Relaxed crystal structures

Mn2Au3Sb3 (P4/mmm), relaxed in r2SCAN+rVV10:
{"group": "P4/mmm", "cell": {"a": 4.015, "c": 10.212}, "sites": [["Mn", "2g", 0, 0, 0.2898], ["Au", "1c", 0.5, 0.5, 0], ["Au", "2e", 0, 0.5, 0.5], ["Sb", "1a", 0, 0, 0], ["Sb", "2h", 0.5, 0.5, 0.269]]}

Mn2Au3Sb3 (Imm2), relaxed in r2SCAN+rVV10:
{"group": "Imm2", "cell": {"a": 4.422, "b": 13.246, "c": 6.395}, "sites": [["Sb", "2a", 0, 0, 0], ["Sb", "4d", 0, 0.3401, 0.0086], ["Mn", "4d", 0, 0.3327, 0.5044], ["Au", "2b", 0, 0.5, 0.7498], ["Au", "4d", 0, 0.1702, 0.7578]]}

Mn2Au3Sb3 (P4/mmm), relaxed in r2SCAN+rVV10:
{"group": "P4/mmm", "cell": {"a": 3.093, "c": 17.688}, "sites": [["Au", "1a", 0, 0, 0], ["Mn", "2h", 0.5, 0.5, 0.0961], ["Au", "2g", 0, 0, 0.1884], ["Sb", "2h", 0.5, 0.5, 0.3261], ["Sb", "1d", 0.5, 0.5, 0.5]]}

Mn2Au3Sb3 (R3m), relaxed in r2SCAN+rVV10:
{"group": "R3m", "cell": {"a": 4.453, "c": 32.272}, "sites": [["Sb", "3a", 0, 0, 0.001], ["Au", "3a", 0, 0, 0.3625], ["Mn", "3a", 0, 0, 0.7236], ["Sb", "3a", 0, 0, 0.448], ["Au", "3a", 0, 0, 0.811], ["Mn", "3a", 0, 0, 0.1816], ["Au", "3a", 0, 0, 0.5537], ["Sb", "3a", 0, 0, 0.9077]]}

Mn2Au3 (I4/mmm), relaxed in r2SCAN+rVV10:
{"group": "I4/mmm", "cell": {"a": 3.362, "c": 14.489}, "sites": [["Au", "2a", 0, 0, 0], ["Au", "4e", 0, 0, 0.1955], ["Mn", "4e", 0, 0, 0.3985]]}

Mn2Au3Sb3 (C2/m), relaxed in r2SCAN+rVV10:
{"group": "C2/m", "cell": {"a": 6.121, "b": 35.706, "c": 4.359, "beta": 133.99}, "sites": [["Mn", "4g", 0, 0.2025, 0], ["Mn", "4g", 0, 0.2975, 0], ["Au", "4h", 0, 0.1561, 0.5], ["Au", "4h", 0, 0.25, 0.5], ["Au", "4h", 0, 0.3426, 0.5], ["Sb", "4i", 0.2199, 0, 0.9673], ["Sb", "8j", 0.2224, 0.4133, 0.9733]]}

Mn2Au3Sb3 (P-1), relaxed in r2SCAN+rVV10:
{"group": "P-1", "cell": {"a": 4.435, "b": 4.487, "c": 87.965, "alpha": 90.53, "beta": 88.39, "gamma": 89.82}, "sites": [["Au", "2i", 0.2497, 0.2496, 0], ["Mn", "2i", 0.2399, 0.7532, 0.0185], ["Mn", "2i", 0.7395, 0.2537, 0.0185], ["Au", "2i", 0.2296, 0.2564, 0.0361], ["Au", "2i", 0.73, 0.7569, 0.0361], ["Au", "2i", 0.2181, 0.7608, 0.057], ["Au", "2i", 0.7182, 0.2605, 0.057], ["Mn", "2i", 0.2085, 0.2641, 0.0746], ["Mn", "2i", 0.7082, 0.7636, 0.0746], ["Au", "2i", 0.1976, 0.7679, 0.0931], ["Au", "2i", 0.6984, 0.2667, 0.0931], ["Mn", "2i", 0.188, 0.2711, 0.1116], ["Mn", "2i", 0.6875, 0.7703, 0.1116], ["Au", "2i", 0.178, 0.774, 0.1292], ["Au", "2i", 0.6778, 0.2738, 0.1292], ["Au", "2i", 0.1653, 0.277, 0.15], ["Au", "2i", 0.667, 0.7787, 0.1501], ["Mn", "2i", 0.1575, 0.7798, 0.1677], ["Mn", "2i", 0.655, 0.2824, 0.1677], ["Au", "2i", 0.1421, 0.2809, 0.1863], ["Au", "2i", 0.6495, 0.788, 0.1864], ["Mn", "2i", 0.1395, 0.7839, 0.205], ["Mn", "2i", 0.6314, 0.2917, 0.205], ["Au", "2i", 0.1215, 0.2874, 0.2227], ["Au", "2i", 0.6277, 0.7936, 0.2234], ["Sb", "2i", 0.3832, 0.5039, 0.2523], ["Sb", "2i", 0.8676, 0.0687, 0.2501], ["Sb", "2i", 0.8674, 0.9728, 0.2882], ["Sb", "2i", 0.3657, 0.5482, 0.2864], ["Sb", "2i", 0.3501, 0.4337, 0.3234], ["Sb", "2i", 0.8518, 1.0077, 0.3215], ["Sb", "2i", 0.8314, 0.89, 0.359], ["Sb", "2i", 0.3333, 0.4649, 0.3569], ["Sb", "2i", 0.3113, 0.3466, 0.3945], ["Sb", "2i", 0.8139, 0.9211, 0.3923], ["Sb", "2i", 0.7906, 0.8026, 0.4301], ["Sb", "2i", 0.2933, 0.3769, 0.4278], ["Sb", "2i", 0.2696, 0.2576, 0.4656], ["Sb", "2i", 0.7727, 0.8319, 0.4633], ["Sb", "2i", 0.7485, 0.7129, 0.5012]]}

MnAuSb (F-43m), relaxed in r2SCAN+rVV10:
{"group": "F-43m", "cell": {"a": 6.384}, "sites": [["Sb", "4a", 0, 0, 0], ["Mn", "4b", 0.5, 0.5, 0.5], ["Au", "4c", 0.25, 0.25, 0.25]]}

Mn2Au3Sb3 (P1), relaxed in r2SCAN+rVV10:
{"group": "P1", "cell": {"a": 4.69, "b": 7.439, "c": 47.888, "alpha": 93.44, "beta": 93.09, "gamma": 71.91}, "sites": [["Au", "1a", 0, 0, 0], ["Au", "1a", 0.2536, 0.3456, -0.0007], ["Au", "1a", 0.6003, 0.6526, -0.0007], ["Mn", "1a", 0.4996, 0.0042, 0.0299], ["Mn", "1a", 0.7836, 0.3384, 0.0295], ["Mn", "1a", 0.111, 0.6769, 0.0294], ["Au", "1a", 0.0033, 0.0168, 0.0604], ["Au", "1a", 0.2981, 0.3499, 0.06], ["Au", "1a", 0.6286, 0.6819, 0.0601], ["Mn", "1a", 0.5077, 0.0264, 0.0914], ["Mn", "1a", 0.8126, 0.3592, 0.0915], ["Mn", "1a", 0.1451, 0.6932, 0.0914], ["Au", "1a", 0.0169, 0.0351, 0.1202], ["Au", "1a", 0.3245, 0.3686, 0.1201], ["Au", "1a", 0.6577, 0.7018, 0.1201], ["Au", "1a", 0.5278, 0.0455, 0.1538], ["Au", "1a", 0.839, 0.379, 0.1538], ["Au", "1a", 0.1723, 0.7123, 0.1538], ["Mn", "1a", 0.0365, 0.0545, 0.1825], ["Mn", "1a", 0.3518, 0.3876, 0.1825], ["Mn", "1a", 0.6849, 0.7213, 0.1825], ["Au", "1a", 0.548, 0.064, 0.2136], ["Au", "1a", 0.8643, 0.3975, 0.2136], ["Au", "1a", 0.1975, 0.7309, 0.2136], ["Mn", "1a", 0.0609, 0.0739, 0.2447], ["Mn", "1a", 0.3766, 0.4069, 0.2447], ["Mn", "1a", 0.7093, 0.7406, 0.2447], ["Au", "1a", 0.5749, 0.0828, 0.2734], ["Au", "1a", 0.8869, 0.4159, 0.2734], ["Au", "1a", 0.2192, 0.7493, 0.2734], ["Au", "1a", 0.0906, 0.0932, 0.307], ["Au", "1a", 0.399, 0.4263, 0.3071], ["Au", "1a", 0.7314, 0.7597, 0.3071], ["Mn", "1a", 0.6045, 0.1018, 0.3358], ["Mn", "1a", 0.9093, 0.4351, 0.3357], ["Mn", "1a", 0.2417, 0.769, 0.3357], ["Au", "1a", 0.1246, 0.1117, 0.3668], ["Au", "1a", 0.4166, 0.446, 0.3671], ["Au", "1a", 0.7522, 0.7785, 0.3673], ["Mn", "1a", 0.6426, 0.1236, 0.3973], ["Mn", "1a", 0.927, 0.4514, 0.3978], ["Mn", "1a", 0.2598, 0.7898, 0.3977], ["Au", "1a", 0.1707, 0.1286, 0.4272], ["Au", "1a", 0.425, 0.4751, 0.428], ["Au", "1a", 0.7703, 0.7822, 0.428], ["Sb", "1a", 0.6964, 0.1354, 0.4591], ["Sb", "1a", 0.1654, 0.6992, 0.4741], ["Sb", "1a", 0.8766, 0.4673, 0.5005], ["Sb", "1a", 0.4278, 0.2087, 0.522], ["Sb", "1a", 0.1565, 0.9369, 0.5382], ["Sb", "1a", 0.723, 0.6721, 0.5566], ["Sb", "1a", 0.4511, 0.4076, 0.5773], ["Sb", "1a", 0.0139, 0.1374, 0.5956], ["Sb", "1a", 0.7361, 0.879, 0.6166], ["Sb", "1a", 0.2916, 0.6192, 0.6368], ["Sb", "1a", 0.0206, 0.352, 0.6553], ["Sb", "1a", 0.5785, 0.0884, 0.6743], ["Sb", "1a", 0.3028, 0.8251, 0.694], ["Sb", "1a", -0.1398, 0.5616, 0.7138], ["Sb", "1a", 0.5854, 0.2959, 0.7331], ["Sb", "1a", 0.1422, 1.0353, 0.7533], ["Sb", "1a", -0.1325, 0.768, 0.7717], ["Sb", "1a", 0.4222, 0.5042, 0.7908], ["Sb", "1a", 0.1464, 0.2417, 0.8104], ["Sb", "1a", 0.7009, 0.9857, 0.8319], ["Sb", "1a", 0.427, 0.7132, 0.8498], ["Sb", "1a", -0.0172, 0.4522, 0.8711], ["Sb", "1a", 0.7002, 0.1839, 0.8888], ["Sb", "1a", 0.2582, 0.9141, 0.9055], ["Sb", "1a", -0.0159, 0.6553, 0.9267], ["Sb", "1a", 0.5284, 0.4234, 0.9535], ["Sb", "1a", 0.4948, 0.9945, 0.9681]]}

Mn2Au3Sb3 (I-4m2), relaxed in r2SCAN+rVV10:
{"group": "I-4m2", "cell": {"a": 4.493, "c": 18.557}, "sites": [["Sb", "2a", 0, 0, 0], ["Sb", "4e", 0, 0, 0.3364], ["Mn", "4e", 0, 0, 0.1635], ["Au", "2c", 0, 0.5, 0.25], ["Au", "4f", 0, 0.5, 0.5806]]}

Mn2Au3Sb3 (P31), relaxed in r2SCAN+rVV10:
{"group": "P3_1", "cell": {"a": 7.711, "c": 10.917}, "sites": [["Mn", "3a", 0.5505, 0.7753, 0.0001], ["Mn", "3a", 0.8857, 0.4419, 0], ["Au", "3a", 0.2306, 0.1099, 0.2523], ["Au", "3a", 0.5511, 0.7704, 0.2488], ["Au", "3a", 0.8912, 0.4468, 0.2488], ["Sb", "3a", 0.2108, 0.1057, 0.5012], ["Sb", "3a", 0.5711, 0.786, 0.4987], ["Sb", "3a", 0.8905, 0.4508, 0.4992]]}

Mn2Au3Sb3 (P63cm), relaxed in r2SCAN+rVV10:
{"group": "P6_3cm", "cell": {"a": 7.561, "c": 7.345}, "sites": [["Mn", "4b", "1/3", "2/3", 0], ["Au", "6c", 0.3641, 0, 0.1814], ["Sb", "6c", 0.3024, 0, 0.8154]]}

Mn2Au3Sb3 (F-43m), relaxed in r2SCAN+rVV10:
{"group": "F-43m", "cell": {"a": 12.909}, "sites": [["Au", "4a", 0, 0, 0], ["Sb", "4b", 0.5, 0.5, 0.5], ["Mn", "24g", -0.001, 0.25, 0.25], ["Sb", "24f", 0.2415, 0, 0], ["Sb", "4c", 0.25, 0.25, 0.25], ["Sb", "4d", 0.75, 0.75, 0.75], ["Au", "16e", 0.1302, 0.1302, 0.1302], ["Au", "16e", 0.6275, 0.6275, 0.6275]]}

Mn2Au3Sb3 (C2/m), relaxed in r2SCAN+rVV10:
{"group": "C2/m", "cell": {"a": 6.41, "b": 11.747, "c": 17.847, "beta": 90.1}, "sites": [["Mn", "2a", 0, 0, 0], ["Mn", "2d", 0, 0.5, 0.5], ["Mn", "4i", 0.0167, 0, 0.1584], ["Mn", "4i", 0.0152, 0, 0.3191], ["Mn", "4i", 0.461, 0, 0.6592], ["Au", "8j", 0.1806, 0.1175, 0.5718], ["Au", "8j", 0.1919, 0.3806, 0.7591], ["Au", "8j", 0.212, 0.3815, 0.082], ["Sb", "8j", 0.218, 0.3507, 0.923], ["Sb", "8j", 0.2452, 0.3469, 0.5854], ["Sb", "8j", 0.2526, 0.1509, 0.7623]]}
